Relaxed surfaces of CaNi7O12 (Im-3)

Miller indices refer to the conventional cell with roughly a = 7.2 Å. A slab's termination, or an adsorbate's site, needn't be the most stable one. Unless it was free, the lattice is the bulk crystal's, which may come from another functional.

A (110) slab with CO2H added as an adsorbate (CCa2HNi14O26, net moment 13.6 μB), relaxed in r2SCAN with the first 20 atoms held:
44
Lattice="6.1619 0 0 -2.054 5.8095 0 0 0 24.4111" pbc="T T F"
O 1.631 0.551 6.293
O 4.132 4.088 6.293
O 4.047 1.496 6.497
Ni -1.937 5.726 7.13
Ni 3.085 0.06 7.22
Ca 2.172 2.821 7.156
Ni 5.08 2.881 7.22
O 0.098 4.288 7.782
O 0.107 1.605 7.974
O 2.631 5.174 7.974
O 2.599 0.96 8.79
O 4.069 3.04 8.79
O 1.506 3.292 9.629
Ni 1.027 1.452 9.675
Ni 4.108 1.452 9.675
Ni 0 4.357 9.675
Ni 3.081 4.357 9.675
O -1.506 5.422 9.721
O -0.548 1.945 10.62
O 2.091 5.678 10.62
O 3.543 3.318 11.229
O 1.872 1.263 11.389
O -0.054 4.387 11.506
Ca 6.125 0.003 12.129
Ni 2.025 2.932 12.168
Ni 1.001 5.782 12.18
Ni 5.097 2.89 12.253
O 4.133 1.31 12.928
O 2.223 4.562 12.929
O 0.556 2.612 13.249
O -0.183 5.8 13.629
O 4.613 3.633 14.056
Ni 0.064 4.316 14.643
Ni 1.08 1.428 14.659
Ni 3.011 4.347 14.676
O 5.703 0.333 14.763
Ni 4.156 1.391 14.771
O 2.631 2.444 14.863
O 1.499 5.11 15.385
O 0.237 2.811 15.965
O 4.467 1.846 16.636
C -0.685 2.538 16.83
O -0.515 3.051 18.047
H 0.323 3.535 18.03

A (110) slab with O added as an adsorbate (Ca2Ni14O25, net moment 8.1 μB), relaxed in RPBE with the first 27 atoms held:
41
Lattice="6.2939 0 0 -2.098 5.9339 0 0 0 24.5933" pbc="T T F"
O 1.769 0.471 6.256
O 4.341 4.109 6.256
O 4.145 1.519 6.46
Ni -1.843 5.754 7.059
Ni 3.259 0.028 7.222
Ca 2.284 2.836 7.189
Ni 5.256 2.852 7.222
O 0.096 4.383 7.834
O 0.214 1.595 7.873
O 2.763 5.201 7.873
O 2.679 0.992 8.83
O 4.154 3.078 8.83
Ni 1.049 1.483 9.731
Ni 4.196 1.483 9.731
O 1.523 3.374 9.668
Ni 0 4.45 9.731
Ni 3.147 4.45 9.731
O -1.523 5.527 9.793
O -0.575 1.968 10.694
O 2.149 5.82 10.694
O 2.047 1.334 11.399
O 3.621 3.56 11.399
O -0.051 4.487 11.595
Ca 0 0 12.3
Ni 3.147 0 12.3
Ni -1.049 2.967 12.3
Ni 2.098 2.967 12.3
O 4.384 1.351 13.031
O 0.596 2.377 13.17
O 2.154 4.579 13.17
O 2.04 0.139 14.036
O 4.745 3.965 14.036
Ni 4.266 1.434 14.888
Ni 0.974 1.508 14.878
Ni 0.077 4.396 14.897
Ni 3.099 4.513 14.878
O 5.758 0.379 15.139
O 2.736 2.516 15.289
O 0.05 2.797 15.743
O 1.575 4.955 15.743
O 3.403 2.044 16.43

A (110) slab with O added as an adsorbate (Ca2Ni14O25, net moment 6.1 μB), relaxed in RPBE with the first 28 atoms held:
41
Lattice="6.2939 0 0 -2.098 5.9339 0 0 0 24.5933" pbc="T T F"
O 0.064 2.778 6.378
O 1.599 4.947 6.378
O 2.807 2.466 6.911
O 5.769 0.371 7.069
Ni 4.28 1.424 7.242
Ni 1.094 1.548 7.238
Ni 0.088 4.388 7.204
Ni 3.101 4.387 7.238
O 2.049 0.112 8.102
O 4.774 3.965 8.102
O 0.576 2.351 8.951
O 2.171 4.607 8.951
O 4.247 1.447 9.089
Ca 0 0 9.793
Ni 3.147 0 9.793
Ni -1.049 2.967 9.793
Ni 2.098 2.967 9.793
O -0.051 4.487 10.498
O 2.047 1.334 10.694
O 3.621 3.56 10.694
O -0.575 1.968 11.399
O 2.149 5.82 11.399
O -1.523 5.527 12.3
Ni 1.049 1.483 12.363
Ni 4.196 1.483 12.363
O 1.523 3.374 12.425
Ni 0 4.45 12.363
Ni 3.147 4.45 12.363
O 2.689 0.953 13.252
O 4.142 3.023 13.333
O 0.223 1.618 14.194
O -0.003 4.46 14.232
O 2.822 5.15 14.343
Ni 3.308 0.049 14.881
Ca 2.193 2.777 14.893
Ni 5.246 2.876 14.868
Ni -1.777 5.84 15.045
O 4.14 1.536 15.622
O 1.822 0.554 15.851
O 4.479 4.176 16.115
O -0.687 3.587 16.632

A (110) slab with O added as an adsorbate (Ca2Ni14O25, net moment 7.2 μB), relaxed in RPBE with the first 28 atoms held:
41
Lattice="6.2939 0 0 -2.098 5.9339 0 0 0 24.5933" pbc="T T F"
O 0.064 2.778 6.378
O 1.599 4.947 6.378
O 2.807 2.466 6.911
O 5.769 0.371 7.069
Ni 4.28 1.424 7.242
Ni 1.094 1.548 7.238
Ni 0.088 4.388 7.204
Ni 3.101 4.387 7.238
O 2.049 0.112 8.102
O 4.774 3.965 8.102
O 0.576 2.351 8.951
O 2.171 4.607 8.951
O 4.247 1.447 9.089
Ca 0 0 9.793
Ni 3.147 0 9.793
Ni -1.049 2.967 9.793
Ni 2.098 2.967 9.793
O -0.051 4.487 10.498
O 2.047 1.334 10.694
O 3.621 3.56 10.694
O -0.575 1.968 11.399
O 2.149 5.82 11.399
O -1.523 5.527 12.3
Ni 1.049 1.483 12.363
Ni 4.196 1.483 12.363
O 1.523 3.374 12.425
Ni 0 4.45 12.363
Ni 3.147 4.45 12.363
O 2.679 1.033 13.299
O 4.115 3.064 13.299
O 0.178 1.654 14.182
O 2.696 5.215 14.181
O 0.159 4.338 14.27
Ca 2.158 2.925 14.802
Ni -1.04 2.987 14.869
Ni 1.033 5.919 14.869
Ni -1.987 5.856 15.094
O 4.291 1.415 15.742
O 1.722 0.506 15.852
O 4.293 4.142 15.852
O 5.257 0.733 16.413

A (110) slab with Cl added as an adsorbate (Ca2ClNi14O24, net moment 7.2 μB), relaxed in RPBE with the first 28 atoms held:
41
Lattice="6.2939 0 0 -2.098 5.9339 0 0 0 24.5933" pbc="T T F"
O 0.064 2.778 6.378
O 1.599 4.947 6.378
O 2.807 2.466 6.911
O 5.769 0.371 7.069
Ni 4.28 1.424 7.242
Ni 1.094 1.548 7.238
Ni 0.088 4.388 7.204
Ni 3.101 4.387 7.238
O 2.049 0.112 8.102
O 4.774 3.965 8.102
O 0.576 2.351 8.951
O 2.171 4.607 8.951
O 4.247 1.447 9.089
Ca 0 0 9.793
Ni 3.147 0 9.793
Ni -1.049 2.967 9.793
Ni 2.098 2.967 9.793
O -0.051 4.487 10.498
O 2.047 1.334 10.694
O 3.621 3.56 10.694
O -0.575 1.968 11.399
O 2.149 5.82 11.399
O -1.523 5.527 12.3
Ni 1.049 1.483 12.363
Ni 4.196 1.483 12.363
O 1.523 3.374 12.425
Ni 0 4.45 12.363
Ni 3.147 4.45 12.363
O 2.666 1.063 13.273
O 4.267 3.074 13.275
O 0.158 1.585 14.139
O 0.085 4.418 14.223
O 2.721 5.25 14.158
Ni 3.218 0.05 14.824
Ni 5.24 2.907 14.941
Ca 2.166 2.838 15.048
Ni -1.893 5.802 14.985
O 4.069 1.537 15.618
O 1.727 0.443 15.793
O 4.186 4.195 15.762
Cl 0.129 2.954 16.907

A (110) slab with Cl added as an adsorbate (Ca2ClNi14O24, net moment 9.5 μB), relaxed in RPBE with the first 27 atoms held:
41
Lattice="6.2939 0 0 -2.098 5.9339 0 0 0 24.5933" pbc="T T F"
O 1.769 0.471 6.256
O 4.341 4.109 6.256
O 4.145 1.519 6.46
Ni -1.843 5.754 7.059
Ni 3.259 0.028 7.222
Ca 2.284 2.836 7.189
Ni 5.256 2.852 7.222
O 0.096 4.383 7.834
O 0.214 1.595 7.873
O 2.763 5.201 7.873
O 2.679 0.992 8.83
O 4.154 3.078 8.83
Ni 1.049 1.483 9.731
Ni 4.196 1.483 9.731
O 1.523 3.374 9.668
Ni 0 4.45 9.731
Ni 3.147 4.45 9.731
O -1.523 5.527 9.793
O -0.575 1.968 10.694
O 2.149 5.82 10.694
O 2.047 1.334 11.399
O 3.621 3.56 11.399
O -0.051 4.487 11.595
Ca 0 0 12.3
Ni 3.147 0 12.3
Ni -1.049 2.967 12.3
Ni 2.098 2.967 12.3
O 4.241 1.452 12.998
O 0.584 2.357 13.158
O 2.169 4.598 13.158
O 2.088 0.096 13.988
O 4.802 3.934 13.988
O 5.747 0.387 14.822
Ni 4.277 1.426 14.823
Ni 1.114 1.509 14.876
Ni 3.145 4.38 14.876
Ni 0.101 4.379 14.984
O 2.816 2.459 15.168
O 0.106 2.71 15.743
O 1.677 4.931 15.743
Cl -1.045 5.189 16.866

A (110) slab with OH added as an adsorbate (Ca2HNi14O25, net moment 12.9 μB), relaxed in r2SCAN with the first 20 atoms held:
42
Lattice="6.1619 0 0 -2.054 5.8095 0 0 0 24.4111" pbc="T T F"
O -0.054 2.706 6.418
O 1.539 4.958 6.418
O 2.695 2.452 6.94
O 5.692 0.332 7.118
Ni 4.199 1.388 7.174
Ni 1.051 1.509 7.223
Ni 3.035 4.316 7.223
Ni 0.066 4.31 7.26
O 1.984 0.139 8.137
O 4.638 3.893 8.137
O 0.554 2.351 8.859
O 2.076 4.503 8.859
O 4.145 1.426 9.049
Ca 0 0 9.721
Ni 3.081 0 9.721
Ni -1.027 2.905 9.721
Ni 2.054 2.905 9.721
O -0.037 4.383 10.392
O 2.017 1.294 10.62
O 3.56 3.477 10.62
O -0.463 1.76 11.201
O 1.953 5.688 11.36
O 1.528 3.305 12.017
Ni 1.123 1.547 12.247
Ni 4.203 1.533 12.191
Ni 0.112 4.393 12.239
Ni 3.157 4.42 12.268
O -1.311 5.553 12.46
O 4.501 3.163 12.995
O 2.689 1.39 13.195
O 2.723 5.558 13.775
O 0.329 1.785 13.945
O 0.439 4.342 14.062
Ni 0.228 0.066 14.625
Ni 3.216 0.21 14.608
Ni -0.89 3.028 14.681
Ca 2.148 2.877 15.139
O 4.122 1.66 15.387
O 4.125 4.242 15.389
O 1.735 0.498 15.541
O 0.095 2.998 16.251
H -0.377 3.649 16.785

A (110) slab with C added as an adsorbate (CCa2Ni14O24, net moment 4.8 μB), relaxed in RPBE with the first 27 atoms held:
41
Lattice="6.2939 0 0 -2.098 5.9339 0 0 0 24.5933" pbc="T T F"
O 1.769 0.471 6.256
O 4.341 4.109 6.256
O 4.145 1.519 6.46
Ni -1.843 5.754 7.059
Ni 3.259 0.028 7.222
Ca 2.284 2.836 7.189
Ni 5.256 2.852 7.222
O 0.096 4.383 7.834
O 0.214 1.595 7.873
O 2.763 5.201 7.873
O 2.679 0.992 8.83
O 4.154 3.078 8.83
Ni 1.049 1.483 9.731
Ni 4.196 1.483 9.731
O 1.523 3.374 9.668
Ni 0 4.45 9.731
Ni 3.147 4.45 9.731
O -1.523 5.527 9.793
O -0.575 1.968 10.694
O 2.149 5.82 10.694
O 2.047 1.334 11.399
O 3.621 3.56 11.399
O -0.051 4.487 11.595
Ca 0 0 12.3
Ni 3.147 0 12.3
Ni -1.049 2.967 12.3
Ni 2.098 2.967 12.3
O 4.407 1.334 13.047
O 0.635 2.46 13.428
O 2.088 4.516 13.428
O 2.085 0.083 13.933
O 4.813 3.941 13.933
Ni 0.31 4.231 14.096
Ni 4.408 1.333 14.861
Ni 1.253 1.37 15.017
Ni 3.322 4.296 15.017
O 5.851 0.313 15.193
O 2.989 2.337 15.288
C 0.83 3.864 16.025
O 0.314 2.813 16.414
O 1.648 4.7 16.414

A (110) slab with C added as an adsorbate (CCa2Ni14O24, net moment 8.7 μB), relaxed in RPBE with the first 28 atoms held:
41
Lattice="6.2939 0 0 -2.098 5.9339 0 0 0 24.5933" pbc="T T F"
O 0.064 2.778 6.378
O 1.599 4.947 6.378
O 2.807 2.466 6.911
O 5.769 0.371 7.069
Ni 4.28 1.424 7.242
Ni 1.094 1.548 7.238
Ni 0.088 4.388 7.204
Ni 3.101 4.387 7.238
O 2.049 0.112 8.102
O 4.774 3.965 8.102
O 0.576 2.351 8.951
O 2.171 4.607 8.951
O 4.247 1.447 9.089
Ca 0 0 9.793
Ni 3.147 0 9.793
Ni -1.049 2.967 9.793
Ni 2.098 2.967 9.793
O -0.051 4.487 10.498
O 2.047 1.334 10.694
O 3.621 3.56 10.694
O -0.575 1.968 11.399
O 2.149 5.82 11.399
O -1.523 5.527 12.3
Ni 1.049 1.483 12.363
Ni 4.196 1.483 12.363
O 1.523 3.374 12.425
Ni 0 4.45 12.363
Ni 3.147 4.45 12.363
O 2.711 0.894 13.321
O 4.257 3.08 13.321
O 0.292 1.555 14.268
O 2.828 5.14 14.268
Ni 3.596 0.336 14.915
Ni 5.078 2.433 14.915
Ca 2.129 2.946 14.892
Ni -1.908 5.801 15.038
O 1.855 0.012 16.03
O 3.767 1.788 16.014
O 4.802 4.183 16.028
C -0.273 4.643 16.288
O 0.71 3.947 16.597
